Relaxed structures: Pnma ThS2(001) on Fdd2 Sr3P4(010)

4 cells of ThS2(001) on 3 of Sr3P4(010), with [1-20] along [103]; the film is strained by +2.2% and −1.8% in the plane and +0.1% along its normal. The learned potential PET-MAD placed the film on the substrate, for up to three pairs of terminations. DFT then relaxed up to 6 Å on each side of the interface, with the rest of the substrate held and the rest of the film rigid, and the same atoms of each slab alone.

The interface (72 P, 96 S, 54 Sr and 48 Th atoms), relaxed in r2SCAN+rVV10:
270
Lattice="-8.7556 -7.1356 0 8.7556 -7.1356 0 0 0 64" pbc="T T F"
Sr -0.114 -14.067 6.611
Sr -3.033 -6.932 6.611
Sr 2.804 -6.932 6.611
P -5.947 -5.855 6.589
P -0.11 -5.855 6.589
P 5.727 -5.855 6.589
P -4.349 -9.525 7.802
P 1.488 -9.525 7.802
P -1.431 -2.39 7.802
P 1.476 -11.795 7.902
P -1.443 -4.659 7.902
P 4.395 -4.659 7.902
Sr -1.487 -10.796 8.089
Sr -4.405 -3.66 8.089
Sr 1.432 -3.66 8.089
P -2.983 -8.432 9.24
P 2.854 -8.432 9.24
P -0.064 -1.297 9.24
Sr -5.869 -7.203 9.35
Sr -0.032 -7.203 9.35
Sr 5.805 -7.203 9.35
Sr 1.475 -10.724 10.834
Sr -1.443 -3.589 10.834
Sr 4.394 -3.589 10.834
P -1.505 -12.023 10.937
P -4.424 -4.887 10.937
P 1.413 -4.887 10.937
P -5.847 -8.287 12.29
P -0.009 -8.287 12.29
P 5.828 -8.287 12.29
Sr -2.94 -7.136 12.27
Sr 2.897 -7.136 12.27
Sr 8.734 -7.136 12.27
P -5.846 -5.984 12.251
P -0.009 -5.984 12.251
P 5.828 -5.984 12.251
P -4.433 -9.395 13.606
P 1.404 -9.395 13.606
P -1.515 -2.259 13.606
Sr -1.451 -10.671 13.688
Sr 4.386 -10.671 13.688
Sr 1.467 -3.535 13.688
Sr -5.829 -7.103 15.191
Sr 0.008 -7.103 15.191
Sr 5.845 -7.103 15.191
P -0.055 -12.963 15.273
P -2.974 -5.827 15.273
P 2.863 -5.827 15.273
P -1.469 -11.855 16.59
Sr 1.437 -10.703 16.609
P -1.469 -9.552 16.629
P 4.368 -9.552 16.629
P -4.387 -4.719 16.59
P 1.45 -4.719 16.59
Sr -1.481 -3.568 16.609
Sr 4.356 -3.568 16.609
P 1.45 -2.417 16.629
P -5.892 -8.444 17.945
P -0.055 -8.444 17.945
P 5.782 -8.444 17.945
Sr -2.911 -7.168 18.027
Sr 2.927 -7.168 18.027
Sr 0.008 -0.033 18.027
Sr -1.451 -10.736 19.53
Sr -4.37 -3.6 19.53
Sr 1.467 -3.6 19.53
P 1.404 -12.012 19.612
P -1.515 -4.876 19.612
P 4.322 -4.876 19.612
P -0.009 -13.12 20.928
Sr -5.859 -7.136 20.948
Sr -0.022 -7.136 20.948
Sr 5.815 -7.136 20.948
P -2.928 -5.984 20.928
P 2.909 -5.984 20.928
P -2.928 -8.287 20.968
P 2.909 -8.287 20.968
P -0.009 -1.151 20.968
P -1.515 -9.395 22.284
P 4.322 -9.395 22.284
P 1.404 -2.259 22.284
Sr -4.37 -10.671 22.366
Sr 1.467 -10.671 22.366
Sr -1.451 -3.535 22.366
Sr 0.008 -14.239 23.869
Sr -2.911 -7.103 23.869
Sr 2.927 -7.103 23.869
P -5.892 -5.827 23.951
P -0.055 -5.827 23.951
P 5.782 -5.827 23.951
P 1.45 -11.855 25.267
Sr -1.481 -10.703 25.287
Sr 4.356 -10.703 25.287
P -4.387 -9.552 25.307
P 1.45 -9.552 25.307
P -1.469 -4.719 25.267
P 4.368 -4.719 25.267
Sr 1.438 -3.568 25.287
P -1.469 -2.417 25.307
P 2.881 -8.45 26.619
Sr 5.846 -7.155 26.616
P -0.031 -1.319 26.608
P -3.006 -8.447 26.662
Sr 0.024 -7.185 26.655
Sr -5.855 -7.158 26.754
Sr -1.546 -3.616 28.147
P -1.443 -12.041 28.161
Sr 1.468 -10.707 28.219
Sr 4.363 -3.588 28.346
P -4.493 -4.896 28.382
P 1.363 -4.797 28.402
P 5.74 -8.244 29.367
P -0.167 -6.064 29.418
P 5.869 -5.999 29.491
P -0.027 -8.277 29.557
Sr -2.95 -7.153 29.557
Sr 2.915 -7.117 29.649
Sr -0.042 -0.141 29.567
P -5.937 -5.991 29.698
P -5.782 -8.303 30.093
P -1.837 -2.206 30.852
Sr -1.286 -11.043 30.988
P 1.263 -9.266 31.072
Sr -4.527 -3.708 31.222
P -4.182 -9.251 31.327
Sr 0.587 -4.003 31.321
S 0.126 -13.46 32.571
S 4.319 -6.623 32.579
S -4.031 -6.163 32.889
S 0.08 -6.321 33.055
Th -6.226 -7.952 33.212
Th 6.687 -8 33.438
S 2.41 -10.915 33.624
Th 2.228 -8.081 33.613
Th -2.1 -8.04 33.556
S -1.986 -3.675 33.643
S 2.325 -3.698 33.595
S -2.115 -10.916 33.673
S 0.249 -1.613 34.891
S 4.543 -8.858 35.024
S -4.286 -8.847 35.014
S 0.058 -8.997 35.07
Th 0.198 -11.755 35.202
Th -4.165 -4.48 35.318
Th 4.453 -4.477 35.308
Th 0.137 -4.418 35.336
S -6.362 -6.419 35.717
S 6.678 -6.38 35.787
S -2.039 -6.471 35.878
S 2.323 -6.401 35.872
S 2.349 -10.002 37.24
S -1.997 -2.873 37.208
S 2.309 -2.89 37.211
S -2.13 -10.007 37.263
Th -4.236 -8.054 37.7
Th 0.125 -8.073 37.7
Th 4.51 -8.056 37.695
Th 0.146 -0.925 37.662
S 0.135 -12.372 38.038
S -4.243 -5.237 38.038
S 0.135 -5.237 38.038
S 4.513 -5.237 38.038
S -6.429 -7.27 39.264
S -2.051 -7.27 39.264
S 2.326 -7.27 39.264
S 6.704 -7.27 39.264
Th -2.053 -11.606 39.642
Th 2.325 -11.606 39.642
Th -2.053 -4.471 39.642
Th 2.325 -4.471 39.642
S -4.242 -9.634 40.087
S 0.136 -9.634 40.087
S 4.514 -9.634 40.087
S 0.136 -2.499 40.087
S 0.134 -13.204 41.532
S -4.243 -6.068 41.532
S 0.134 -6.068 41.532
S 4.512 -6.068 41.532
Th -6.432 -8.041 41.973
Th -2.054 -8.041 41.973
Th 2.324 -8.041 41.973
Th 6.702 -8.041 41.973
S -2.053 -10.837 42.353
S 2.325 -10.837 42.353
S -2.053 -3.702 42.353
S 2.325 -3.702 42.353
S -4.243 -8.804 43.58
S 0.134 -8.803 43.58
S 4.512 -8.803 43.58
S 0.134 -1.668 43.58
Th 0.136 -11.6 43.964
Th -4.242 -4.464 43.964
Th 0.136 -4.464 43.964
Th 4.514 -4.464 43.964
S -6.431 -6.438 44.404
S -2.053 -6.438 44.404
S 2.324 -6.438 44.404
S 6.702 -6.438 44.404
S -2.052 -10.005 45.844
S 2.325 -10.005 45.844
S -2.052 -2.869 45.844
S 2.325 -2.869 45.844
Th -4.241 -8.03 46.286
Th 0.137 -8.03 46.286
Th 4.515 -8.03 46.286
Th 0.137 -0.894 46.286
S 0.135 -12.372 46.67
S -4.243 -5.237 46.67
S 0.135 -5.237 46.67
S 4.513 -5.237 46.67
S -6.429 -7.27 47.896
S -2.051 -7.27 47.896
S 2.326 -7.27 47.896
S 6.704 -7.27 47.896
Th -2.053 -11.606 48.273
Th 2.325 -11.606 48.273
Th -2.053 -4.471 48.273
Th 2.325 -4.471 48.273
S -4.242 -9.634 48.718
S 0.136 -9.634 48.718
S 4.514 -9.634 48.718
S 0.136 -2.499 48.718
S 0.134 -13.204 50.163
S -4.243 -6.068 50.163
S 0.134 -6.068 50.163
S 4.512 -6.068 50.163
Th -6.432 -8.041 50.605
Th -2.054 -8.041 50.605
Th 2.324 -8.041 50.605
Th 6.702 -8.041 50.605
S -2.053 -10.837 50.984
S 2.325 -10.837 50.984
S -2.053 -3.702 50.984
S 2.325 -3.702 50.984
S -4.243 -8.804 52.212
S 0.134 -8.803 52.212
S 4.512 -8.803 52.212
S 0.134 -1.668 52.212
Th 0.137 -11.649 52.509
Th -4.241 -4.514 52.509
Th 0.137 -4.514 52.509
Th 4.515 -4.514 52.509
S -6.432 -6.439 52.993
S -2.054 -6.439 52.993
S 2.324 -6.439 52.993
S 6.702 -6.439 52.993
S -2.061 -9.958 54.392
S 2.317 -9.958 54.392
S -2.061 -2.823 54.392
S 2.317 -2.823 54.392
S 0.129 -12.485 55.147
Th -4.253 -8.089 55.079
Th 0.124 -8.089 55.079
Th 4.502 -8.089 55.079
S -4.248 -5.349 55.147
S 0.129 -5.349 55.147
S 4.507 -5.349 55.147
Th 0.124 -0.953 55.079
Th -2.064 -11.584 56.581
Th 2.314 -11.584 56.581
Th -2.064 -4.448 56.581
Th 2.314 -4.448 56.581
S -6.437 -7.283 56.736
S -2.059 -7.283 56.736
S 2.319 -7.283 56.736
S 6.696 -7.283 56.736
S -4.253 -10.087 57.426
S 0.125 -10.087 57.426
S 4.503 -10.087 57.426
S 0.125 -2.951 57.426

The strained slab of Pnma ThS2(001) alone (96 S and 48 Th atoms), relaxed in r2SCAN+rVV10:
144
Lattice="-8.7556 -7.1356 0 8.7556 -7.1356 0 0 0 38.4" pbc="T T F"
S 0.132 -13.611 6.935
S -4.246 -6.475 6.935
S 0.132 -6.475 6.935
S 4.51 -6.475 6.934
S -2.057 -10.814 7.617
S 2.321 -10.814 7.616
S -2.057 -3.679 7.617
S 2.321 -3.679 7.616
Th -6.434 -8.001 7.714
Th -2.056 -8.001 7.715
Th 2.322 -8.001 7.714
Th 6.699 -8.001 7.714
S -4.245 -8.901 9.155
S 0.133 -8.901 9.155
S 4.51 -8.901 9.155
S 0.133 -1.765 9.155
Th 0.132 -11.654 9.256
Th -4.246 -4.518 9.256
Th 0.132 -4.518 9.257
Th 4.509 -4.518 9.257
S -6.435 -6.397 9.918
S -2.057 -6.398 9.918
S 2.321 -6.398 9.918
S 6.698 -6.398 9.918
S -2.055 -10 11.332
S 2.323 -10 11.331
S -2.054 -2.865 11.331
S 2.323 -2.865 11.331
Th -4.242 -8.074 11.814
Th 0.135 -8.074 11.814
Th 4.513 -8.073 11.814
Th 0.135 -0.938 11.814
S 0.133 -12.367 12.117
S -4.245 -5.232 12.117
S 0.133 -5.232 12.117
S 4.511 -5.232 12.117
S -6.431 -7.265 13.343
S -2.053 -7.265 13.343
S 2.325 -7.265 13.343
S 6.702 -7.265 13.343
Th -2.055 -11.601 13.72
Th 2.323 -11.602 13.72
Th -2.055 -4.466 13.72
Th 2.323 -4.466 13.72
S -4.244 -9.63 14.166
S 0.134 -9.63 14.166
S 4.512 -9.63 14.166
S 0.134 -2.494 14.166
S 0.133 -13.199 15.61
S -4.245 -6.064 15.61
S 0.133 -6.064 15.61
S 4.51 -6.064 15.61
Th -6.434 -8.037 16.052
Th -2.056 -8.037 16.052
Th 2.322 -8.037 16.052
Th 6.7 -8.037 16.052
S -2.054 -10.833 16.432
S 2.323 -10.833 16.432
S -2.054 -3.697 16.432
S 2.323 -3.697 16.432
S -4.245 -8.799 17.659
S 0.132 -8.799 17.659
S 4.51 -8.799 17.659
S 0.132 -1.663 17.659
Th 0.134 -11.595 18.042
Th -4.244 -4.459 18.042
Th 0.134 -4.459 18.042
Th 4.512 -4.459 18.042
S -6.433 -6.434 18.483
S -2.055 -6.434 18.483
S 2.323 -6.434 18.483
S 6.7 -6.434 18.483
S -2.054 -10 19.923
S 2.324 -10 19.923
S -2.054 -2.865 19.923
S 2.324 -2.865 19.923
Th -4.243 -8.025 20.365
Th 0.135 -8.025 20.365
Th 4.513 -8.025 20.365
Th 0.135 -0.89 20.365
S 0.133 -12.367 20.749
S -4.245 -5.232 20.749
S 0.133 -5.232 20.749
S 4.511 -5.232 20.749
S -6.431 -7.265 21.975
S -2.053 -7.265 21.975
S 2.325 -7.265 21.975
S 6.702 -7.265 21.975
Th -2.055 -11.601 22.352
Th 2.323 -11.602 22.352
Th -2.055 -4.466 22.352
Th 2.323 -4.466 22.352
S -4.244 -9.63 22.797
S 0.134 -9.63 22.797
S 4.512 -9.63 22.797
S 0.134 -2.494 22.797
S 0.133 -13.199 24.242
S -4.245 -6.064 24.242
S 0.133 -6.064 24.242
S 4.51 -6.064 24.242
Th -6.434 -8.037 24.684
Th -2.056 -8.037 24.684
Th 2.322 -8.037 24.684
Th 6.7 -8.037 24.684
S -2.054 -10.833 25.063
S 2.323 -10.833 25.063
S -2.054 -3.697 25.063
S 2.323 -3.697 25.063
S -4.245 -8.799 26.291
S 0.132 -8.799 26.291
S 4.51 -8.799 26.291
S 0.132 -1.663 26.291
Th 0.135 -11.645 26.587
Th -4.243 -4.509 26.587
Th 0.135 -4.509 26.587
Th 4.513 -4.509 26.587
S -6.433 -6.434 27.072
S -2.056 -6.434 27.072
S 2.322 -6.434 27.072
S 6.7 -6.434 27.072
S -2.062 -9.953 28.471
S 2.315 -9.953 28.471
S -2.062 -2.818 28.471
S 2.315 -2.818 28.471
S 0.128 -12.48 29.226
Th -4.255 -8.084 29.158
Th 0.123 -8.084 29.158
Th 4.5 -8.084 29.158
S -4.25 -5.345 29.226
S 0.128 -5.345 29.226
S 4.505 -5.345 29.226
Th 0.122 -0.948 29.158
Th -2.066 -11.579 30.66
Th 2.312 -11.579 30.66
Th -2.066 -4.443 30.66
Th 2.312 -4.443 30.66
S -6.439 -7.279 30.814
S -2.061 -7.279 30.814
S 2.317 -7.279 30.814
S 6.694 -7.279 30.814
S -4.255 -10.082 31.505
S 0.123 -10.082 31.505
S 4.501 -10.082 31.505
S 0.123 -2.946 31.505
